Relaxed structures: InAs/Zn0.625Cd0.375S0.0625Se0.625Te0.3125 on InAs(110)

Each layer is strained to the substrate's lattice, and an alloy is one quasirandom cell.

Bulk Zn0.625Cd0.375S0.0625Se0.625Te0.3125, strained in its (110) plane (6 Cd, 1 S, 10 Se, 5 Te and 10 Zn atoms), relaxed in r2SCAN+rVV10:
32
Lattice="8.6069 0 0 0 12.172 0 0 0 8.2287" pbc="T T T"
Cd 4.248 0.013 1.042
Se 6.427 4.695 1.05
Zn 4.232 6.034 1.049
Zn 0.047 12.042 1.031
Se 2.181 4.619 1.053
Se 2.066 10.561 1.062
Se 6.537 10.757 1.083
Zn 0.076 5.99 1.163
Se 4.182 7.605 2.936
Te 0.031 1.637 2.98
Se 4.266 1.786 3.037
Zn 6.387 3.1 2.954
Zn 2.209 3.157 3.049
S 0.174 7.452 3.05
Cd 6.576 8.847 2.962
Zn 2.087 8.967 3.017
Zn 0.143 6.058 4.987
Cd 4.147 0.148 5.123
Se 2.081 4.519 5.122
Te 6.536 4.594 5.119
Cd 4.191 6.136 5.141
Se 2.215 10.403 5.105
Te 6.372 10.618 5.103
Cd 0.138 12.058 5.149
Se 4.266 1.787 7.239
Zn 2.196 3.187 7.243
Te 0.123 7.491 7.218
Te 0.032 1.641 7.311
Zn 6.399 3.128 7.327
Cd 6.377 9 7.344
Zn 2.201 9.13 7.256
Se 4.145 7.59 7.358

A superlattice of the two layers (32 As, 12 Cd, 32 In, 2 S, 20 Se, 10 Te and 20 Zn atoms), relaxed in r2SCAN:
128
Lattice="8.6069 0 0 0 12.172 0 0 0 33.6712" pbc="T T T"
As 2.165 4.51 1.044
As 6.407 4.537 1.031
As 2.169 10.626 0.972
In 4.264 0.035 1.163
In 0 5.968 1.186
In 4.266 6.051 1.212
As 6.426 10.717 1.166
In 0.027 12.112 1.27
In 2.147 3.079 3.25
In 6.442 3.087 3.231
As 8.595 7.642 3.227
In 2.152 9.169 3.184
As 4.291 1.563 3.288
As 8.603 1.564 3.322
As 4.301 7.649 3.285
In 6.443 9.186 3.287
In 4.292 0.01 5.42
As 2.14 4.603 5.404
As 6.455 4.596 5.4
In 4.298 6.112 5.427
In 8.6 6.135 5.403
As 2.139 10.658 5.38
In 8.605 0.027 5.453
As 6.454 10.674 5.454
As 4.296 1.552 7.558
As 8.606 1.555 7.587
In 2.147 3.079 7.558
In 6.451 3.074 7.558
As 4.298 7.629 7.579
As 8.603 7.628 7.576
In 6.451 9.145 7.588
In 2.147 9.151 7.553
In 0.002 0.018 9.721
In 4.297 0.026 9.708
As 2.15 4.586 9.721
As 6.452 4.587 9.721
In 0 6.109 9.736
In 4.299 6.108 9.73
As 2.152 10.665 9.718
As 6.451 10.679 9.723
As 0.003 1.542 11.861
As 4.302 1.535 11.865
In 2.154 3.064 11.872
In 6.454 3.061 11.873
As 0.001 7.633 11.893
As 4.303 7.625 11.882
In 2.156 9.156 11.888
In 6.452 9.151 11.863
In 0.005 0.041 14.017
In 4.307 0.038 14.035
As 2.151 4.595 14.019
As 6.465 4.589 14.024
In 4.309 6.117 14.046
As 6.461 10.676 14.006
In 0.003 6.12 14.059
As 2.155 10.669 14.06
In 2.138 3.01 16.114
In 6.49 3.026 16.14
In 2.143 9.038 16.136
In 6.479 9.05 16.063
As 0.012 1.466 16.215
As 4.314 1.552 16.181
As 4.317 7.559 16.241
As 0.002 7.523 16.288
Zn 0.031 12.077 18.087
Zn 4.28 6.067 18.164
Se 6.573 10.658 18.182
Cd 4.273 12.121 18.238
Se 2.17 4.67 18.257
Se 6.466 4.705 18.273
Zn 0.067 6.102 18.278
Se 2.036 10.57 18.357
Te 0.029 1.63 20.087
Se 4.177 7.583 20.115
Cd 6.584 8.806 20.122
Se 4.265 1.769 20.218
Zn 6.387 3.081 20.155
Zn 2.209 3.156 20.222
S 0.185 7.439 20.258
Zn 2.083 8.95 20.266
Zn 0.148 6.03 22.168
Te 6.384 10.614 22.235
Cd 4.154 0.142 22.311
Se 2.084 4.49 22.306
Te 6.538 4.575 22.308
Cd 4.19 6.116 22.316
Se 2.219 10.407 22.317
Cd 0.144 12.069 22.279
Se 4.273 1.764 24.433
Zn 2.201 3.156 24.424
Te 0.128 7.475 24.388
Zn 2.204 9.119 24.447
Te 0.032 1.616 24.476
Zn 6.402 3.106 24.507
Se 4.153 7.58 24.529
Cd 6.385 8.998 24.486
Se 2.186 4.597 26.45
Zn 4.241 6.011 26.441
Zn 0.042 12.03 26.437
Se 6.429 4.669 26.454
Zn 0.076 5.96 26.545
Se 2.065 10.55 26.467
Se 6.541 10.729 26.478
Cd 4.254 12.163 26.465
Se 4.183 7.581 28.334
Te 0.03 1.616 28.399
Zn 2.212 3.136 28.443
Zn 6.388 3.084 28.365
S 0.177 7.418 28.43
Cd 6.583 8.824 28.365
Zn 2.086 8.946 28.402
Se 4.271 1.765 28.459
Zn 0.146 6.014 30.36
Cd 4.154 0.1 30.523
Se 2.086 4.479 30.524
Te 6.527 4.565 30.53
Cd 4.186 6.109 30.537
Se 2.214 10.392 30.465
Te 6.38 10.585 30.516
Cd 0.137 12.029 30.573
Te 0.124 7.564 32.511
Te 0.007 1.665 32.713
Se 4.249 1.697 32.68
Zn 6.346 3.098 32.742
Zn 2.205 3.182 32.679
Se 4.146 7.629 32.725
Zn 2.212 9.202 32.659
Cd 6.374 9.069 32.845
